Relaxed surfaces of OsCu7Pt12Pd12 (Pm-3m)

Miller indices refer to the conventional cell with roughly a = 7.7 Å. A slab's termination, or an adsorbate's site, needn't be the most stable one. Unless it was free, the lattice is the bulk crystal's, which may come from another functional.

A (111) slab (14 Cu, 2 Os, 24 Pd and 24 Pt atoms), relaxed in r2SCAN with the first 32 atoms held:
64
Lattice="10.9094 0 0 5.4547 9.4478 0 0 0 21.0634" pbc="T T F"
Pt 1.35 0.78 5.938
Pt 9.559 0.78 5.938
Pt 9.574 5.528 5.941
Pt 12.245 5.528 5.941
Pt 10.909 7.84 5.941
Pt 5.455 7.889 5.938
Pd 4.053 0.771 5.955
Pd 6.856 0.771 5.955
Pd 2.694 3.125 5.955
Cu 5.455 3.149 6.037
Pd 8.215 3.125 5.955
Cu 10.909 3.12 5.956
Pd 4.096 5.552 5.955
Pd 6.813 5.552 5.955
Cu 8.157 7.888 5.956
Cu 13.662 7.888 5.956
Cu 2.727 1.575 8.169
Pd 5.455 1.575 8.168
Cu 8.182 1.575 8.169
Pd 10.909 1.574 8.17
Pd 4.091 3.936 8.168
Pd 6.818 3.936 8.168
Pt 9.547 3.939 8.169
Pt 12.272 3.939 8.169
Cu 5.455 6.299 8.169
Pt 8.185 6.299 8.169
Os 10.909 6.299 8.169
Pt 13.634 6.299 8.169
Pd 6.818 8.661 8.17
Pt 9.547 8.658 8.169
Pt 12.272 8.658 8.169
Pd 15.001 8.661 8.17
Pt 4.067 2.348 10.348
Pt 6.843 2.348 10.348
Pt 5.455 4.752 10.348
Cu 0 0 10.444
Cu 5.455 0.002 10.409
Pd 9.555 2.353 10.386
Pd 12.264 2.353 10.386
Cu 2.729 4.723 10.409
Cu 8.18 4.723 10.409
Pt 10.909 4.726 10.369
Pd 6.815 7.098 10.386
Pt 9.547 7.085 10.369
Pt 12.271 7.085 10.369
Pd 15.003 7.098 10.386
Pd 8.17 9.444 10.386
Pd 13.649 9.444 10.386
Os 5.455 3.149 12.436
Cu 10.909 3.162 12.548
Cu 8.193 7.867 12.548
Cu 13.625 7.867 12.548
Pd 1.373 0.793 12.623
Pt 4.124 0.826 12.621
Pt 6.786 0.826 12.621
Pd 9.536 0.793 12.623
Pt 2.778 3.158 12.621
Pt 8.132 3.158 12.621
Pt 4.108 5.463 12.621
Pt 6.801 5.463 12.621
Pd 9.514 5.493 12.609
Pd 12.305 5.493 12.609
Pd 5.455 7.862 12.623
Pd 10.909 7.91 12.609

A (111) slab (14 Cu, 2 Os, 24 Pd and 24 Pt atoms), relaxed in r2SCAN with the first 32 atoms held:
64
Lattice="10.9094 0 0 5.4547 9.4478 0 0 0 21.0634" pbc="T T F"
Pd 1.37 0.791 5.946
Pt 4.123 0.82 5.918
Pt 6.786 0.82 5.918
Pd 9.539 0.791 5.946
Pt 2.772 3.16 5.918
Pt 8.138 3.16 5.918
Pt 4.104 5.467 5.918
Pt 6.806 5.467 5.918
Pd 9.512 5.492 5.939
Pd 12.306 5.492 5.939
Pd 5.455 7.866 5.946
Pd 10.909 7.912 5.939
Cu 10.909 3.159 6.004
Cu 8.191 7.868 6.004
Cu 13.628 7.868 6.004
Os 5.455 3.149 6.069
Cu 0 0 8.168
Pd 2.727 0 8.168
Cu 5.455 0 8.168
Pd 8.183 0 8.168
Pd 1.363 2.361 8.168
Pt 4.092 2.363 8.165
Pt 6.817 2.363 8.165
Pd 9.546 2.361 8.168
Cu 2.727 4.724 8.168
Pt 5.455 4.722 8.165
Cu 8.182 4.724 8.168
Pt 10.909 4.725 8.17
Pd 4.091 7.087 8.168
Pd 6.818 7.087 8.168
Pt 9.547 7.085 8.17
Pt 12.272 7.085 8.17
Cu 2.724 1.573 10.394
Pd 5.455 1.574 10.391
Cu 8.185 1.573 10.394
Pd 10.909 1.574 10.363
Pd 4.091 3.937 10.391
Pd 6.819 3.937 10.391
Pt 9.547 3.935 10.375
Pt 12.272 3.935 10.375
Cu 5.455 6.302 10.394
Pt 8.181 6.3 10.375
Os 10.909 6.299 10.377
Pt 13.637 6.3 10.375
Pd 6.818 8.661 10.363
Pt 9.544 8.66 10.375
Pt 12.275 8.66 10.375
Pd 15.001 8.661 10.363
Cu 5.455 3.149 12.52
Pt 1.348 0.779 12.602
Pd 4.052 0.769 12.598
Pd 6.857 0.769 12.598
Pt 9.561 0.779 12.602
Pd 2.692 3.125 12.598
Pd 8.217 3.125 12.598
Cu 10.909 3.118 12.587
Pt 9.574 5.527 12.604
Pt 12.245 5.527 12.604
Pd 4.095 5.554 12.598
Pd 6.815 5.554 12.598
Pt 10.909 7.841 12.604
Pt 5.455 7.891 12.602
Cu 8.155 7.889 12.587
Cu 13.664 7.889 12.587

A (111) slab with H2O added as an adsorbate (14 Cu, 2 H, 1 O, 2 Os, 24 Pd and 24 Pt atoms), relaxed in r2SCAN with the first 32 atoms held:
67
Lattice="10.9094 0 0 5.4547 9.4478 0 0 0 21.0634" pbc="T T F"
Pt 1.35 0.78 5.938
Pt 9.559 0.78 5.938
Pt 9.574 5.528 5.941
Pt 12.245 5.528 5.941
Pt 10.909 7.84 5.941
Pt 5.455 7.889 5.938
Pd 4.053 0.771 5.955
Pd 6.856 0.771 5.955
Pd 2.694 3.125 5.955
Cu 5.455 3.149 6.037
Pd 8.215 3.125 5.955
Cu 10.909 3.12 5.956
Pd 4.096 5.552 5.955
Pd 6.813 5.552 5.955
Cu 8.157 7.888 5.956
Cu 13.662 7.888 5.956
Cu 2.727 1.575 8.169
Pd 5.455 1.575 8.168
Cu 8.182 1.575 8.169
Pd 10.909 1.574 8.17
Pd 4.091 3.936 8.168
Pd 6.818 3.936 8.168
Pt 9.547 3.939 8.169
Pt 12.272 3.939 8.169
Cu 5.455 6.299 8.169
Pt 8.185 6.299 8.169
Os 10.909 6.299 8.169
Pt 13.634 6.299 8.169
Pd 6.818 8.661 8.17
Pt 9.547 8.658 8.169
Pt 12.272 8.658 8.169
Pd 15.001 8.661 8.17
Cu 0 0 10.445
Pd 2.719 0.002 10.383
Cu 5.456 0 10.401
Pd 8.193 0.001 10.383
Pd 1.361 2.354 10.383
Pt 4.09 2.361 10.369
Pt 6.829 2.358 10.363
Pd 9.551 2.351 10.382
Cu 2.728 4.725 10.401
Pt 5.457 4.735 10.362
Cu 8.183 4.724 10.4
Pt 10.909 4.726 10.37
Pd 4.097 7.095 10.383
Pd 6.812 7.096 10.382
Pt 9.547 7.085 10.37
Pt 12.272 7.085 10.37
Os 5.443 3.143 12.548
Pd 1.37 0.791 12.628
Pt 4.116 0.802 12.603
Pt 6.794 0.803 12.607
Pd 9.537 0.791 12.63
Pt 2.753 3.163 12.603
Pt 8.158 3.164 12.605
Cu 10.908 3.158 12.552
Pt 4.092 5.483 12.606
Pt 6.819 5.482 12.606
Pd 9.518 5.495 12.613
Pd 12.3 5.496 12.612
Pd 5.455 7.864 12.63
Cu 8.189 7.867 12.552
Pd 10.91 7.904 12.613
Cu 13.629 7.869 12.552
O 5.498 3.178 14.757
H 6.321 2.709 14.961
H 5.665 4.112 14.958

A (111) slab with H2O added as an adsorbate (14 Cu, 2 H, 1 O, 2 Os, 24 Pd and 24 Pt atoms), relaxed in r2SCAN with the first 32 atoms held:
67
Lattice="10.9094 0 0 5.4547 9.4478 0 0 0 21.0634" pbc="T T F"
Pt 1.35 0.78 5.938
Pt 9.559 0.78 5.938
Pt 9.574 5.528 5.941
Pt 12.245 5.528 5.941
Pt 10.909 7.84 5.941
Pt 5.455 7.889 5.938
Pd 4.053 0.771 5.955
Pd 6.856 0.771 5.955
Pd 2.694 3.125 5.955
Cu 5.455 3.149 6.037
Pd 8.215 3.125 5.955
Cu 10.909 3.12 5.956
Pd 4.096 5.552 5.955
Pd 6.813 5.552 5.955
Cu 8.157 7.888 5.956
Cu 13.662 7.888 5.956
Cu 2.727 1.575 8.169
Pd 5.455 1.575 8.168
Cu 8.182 1.575 8.169
Pd 10.909 1.574 8.17
Pd 4.091 3.936 8.168
Pd 6.818 3.936 8.168
Pt 9.547 3.939 8.169
Pt 12.272 3.939 8.169
Cu 5.455 6.299 8.169
Pt 8.185 6.299 8.169
Os 10.909 6.299 8.169
Pt 13.634 6.299 8.169
Pd 6.818 8.661 8.17
Pt 9.547 8.658 8.169
Pt 12.272 8.658 8.169
Pd 15.001 8.661 8.17
Pt 4.071 2.353 10.35
Pt 6.838 2.353 10.35
Pt 5.455 4.759 10.349
Pd 2.717 0.002 10.388
Cu 5.455 0.001 10.406
Pd 8.192 0.002 10.388
Pd 9.553 2.357 10.387
Pd 12.266 2.357 10.387
Cu 8.182 4.729 10.405
Pt 10.909 4.728 10.37
Cu 13.637 4.729 10.405
Pd 6.808 7.108 10.399
Pt 9.547 7.085 10.367
Pt 12.272 7.085 10.367
Pd 15.011 7.108 10.399
Cu 5.455 9.445 10.456
Os 5.455 3.155 12.446
Cu 8.204 7.872 12.537
Cu 13.615 7.872 12.537
Pd 1.375 0.807 12.631
Pt 4.124 0.826 12.62
Pt 6.785 0.826 12.62
Pd 9.534 0.807 12.631
Pt 2.771 3.161 12.619
Pt 8.139 3.161 12.619
Cu 10.909 3.167 12.55
Pt 4.099 5.459 12.624
Pt 6.81 5.459 12.624
Pd 9.514 5.497 12.615
Pd 12.305 5.497 12.615
Pd 10.909 7.912 12.612
Pd 5.455 7.864 12.668
O 5.455 7.875 15.056
H 4.692 7.295 15.186
H 6.217 7.295 15.186

A (111) slab with NH3 added as an adsorbate (14 Cu, 3 H, 1 N, 2 Os, 24 Pd and 24 Pt atoms), relaxed in r2SCAN with the first 32 atoms held:
68
Lattice="10.9094 0 0 5.4547 9.4478 0 0 0 21.0634" pbc="T T F"
Pt 1.35 0.78 5.938
Pt 9.559 0.78 5.938
Pt 9.574 5.528 5.941
Pt 12.245 5.528 5.941
Pt 10.909 7.84 5.941
Pt 5.455 7.889 5.938
Pd 4.053 0.771 5.955
Pd 6.856 0.771 5.955
Pd 2.694 3.125 5.955
Cu 5.455 3.149 6.037
Pd 8.215 3.125 5.955
Cu 10.909 3.12 5.956
Pd 4.096 5.552 5.955
Pd 6.813 5.552 5.955
Cu 8.157 7.888 5.956
Cu 13.662 7.888 5.956
Cu 2.727 1.575 8.169
Pd 5.455 1.575 8.168
Cu 8.182 1.575 8.169
Pd 10.909 1.574 8.17
Pd 4.091 3.936 8.168
Pd 6.818 3.936 8.168
Pt 9.547 3.939 8.169
Pt 12.272 3.939 8.169
Cu 5.455 6.299 8.169
Pt 8.185 6.299 8.169
Os 10.909 6.299 8.169
Pt 13.634 6.299 8.169
Pd 6.818 8.661 8.17
Pt 9.547 8.658 8.169
Pt 12.272 8.658 8.169
Pd 15.001 8.661 8.17
Cu 0 0 10.443
Pd 2.717 0.001 10.383
Cu 5.455 0.001 10.397
Pd 8.191 0.001 10.383
Pd 1.36 2.353 10.383
Pt 4.087 2.359 10.365
Pt 6.822 2.359 10.365
Pd 9.549 2.353 10.383
Cu 2.728 4.723 10.397
Pt 5.455 4.729 10.365
Cu 8.181 4.723 10.398
Pt 10.909 4.726 10.37
Pd 4.097 7.094 10.383
Pd 6.813 7.093 10.383
Pt 9.547 7.085 10.37
Pt 12.271 7.085 10.37
Pd 1.371 0.791 12.628
Pt 4.116 0.799 12.601
Pt 6.793 0.8 12.602
Pd 9.539 0.792 12.628
Os 5.454 3.149 12.591
Pt 2.751 3.164 12.602
Pt 8.159 3.164 12.601
Cu 10.91 3.158 12.554
Pt 4.089 5.484 12.601
Pt 6.819 5.483 12.602
Pd 9.519 5.496 12.611
Pd 12.299 5.496 12.611
Pd 5.454 7.865 12.628
Cu 8.189 7.868 12.555
Pd 10.909 7.903 12.611
Cu 13.629 7.869 12.554
N 5.453 3.145 14.738
H 4.644 2.636 15.079
H 6.297 2.698 15.08
H 5.417 4.099 15.083

A (111) slab with NH3 added as an adsorbate (14 Cu, 3 H, 1 N, 2 Os, 24 Pd and 24 Pt atoms), relaxed in r2SCAN with the first 32 atoms held:
68
Lattice="10.9094 0 0 5.4547 9.4478 0 0 0 21.0634" pbc="T T F"
Pd 1.37 0.791 5.946
Pt 4.123 0.82 5.918
Pt 6.786 0.82 5.918
Pd 9.539 0.791 5.946
Pt 2.772 3.16 5.918
Pt 8.138 3.16 5.918
Pt 4.104 5.467 5.918
Pt 6.806 5.467 5.918
Pd 9.512 5.492 5.939
Pd 12.306 5.492 5.939
Pd 5.455 7.866 5.946
Pd 10.909 7.912 5.939
Cu 10.909 3.159 6.004
Cu 8.191 7.868 6.004
Cu 13.628 7.868 6.004
Os 5.455 3.149 6.069
Cu 0 0 8.168
Pd 2.727 0 8.168
Cu 5.455 0 8.168
Pd 8.183 0 8.168
Pd 1.363 2.361 8.168
Pt 4.092 2.363 8.165
Pt 6.817 2.363 8.165
Pd 9.546 2.361 8.168
Cu 2.727 4.724 8.168
Pt 5.455 4.722 8.165
Cu 8.182 4.724 8.168
Pt 10.909 4.725 8.17
Pd 4.091 7.087 8.168
Pd 6.818 7.087 8.168
Pt 9.547 7.085 8.17
Pt 12.272 7.085 8.17
Cu 2.719 1.577 10.39
Pd 5.455 1.575 10.385
Cu 8.19 1.577 10.389
Pd 10.909 1.584 10.368
Pd 4.09 3.94 10.389
Pd 6.819 3.94 10.389
Pt 9.547 3.945 10.37
Pt 12.271 3.946 10.37
Cu 5.455 6.308 10.398
Pt 8.18 6.303 10.374
Os 10.909 6.335 10.423
Pt 13.639 6.303 10.374
Pd 6.82 8.668 10.361
Pt 9.552 8.656 10.39
Pt 12.267 8.656 10.39
Pd 14.998 8.668 10.361
Cu 5.455 3.159 12.524
Pt 1.349 0.786 12.611
Pd 4.045 0.807 12.589
Pd 6.865 0.808 12.588
Pt 9.561 0.787 12.611
Pd 2.692 3.136 12.6
Pd 8.218 3.136 12.6
Cu 10.909 3.125 12.589
Pt 9.571 5.519 12.608
Pt 12.247 5.52 12.607
Pd 4.096 5.555 12.605
Pd 6.813 5.555 12.605
Pt 5.455 7.894 12.607
Cu 8.137 7.895 12.567
Cu 13.681 7.895 12.567
Pt 10.909 7.863 12.712
N 10.908 8.035 14.862
H 10.973 7.099 15.246
H 10.052 8.47 15.188
H 11.698 8.583 15.183
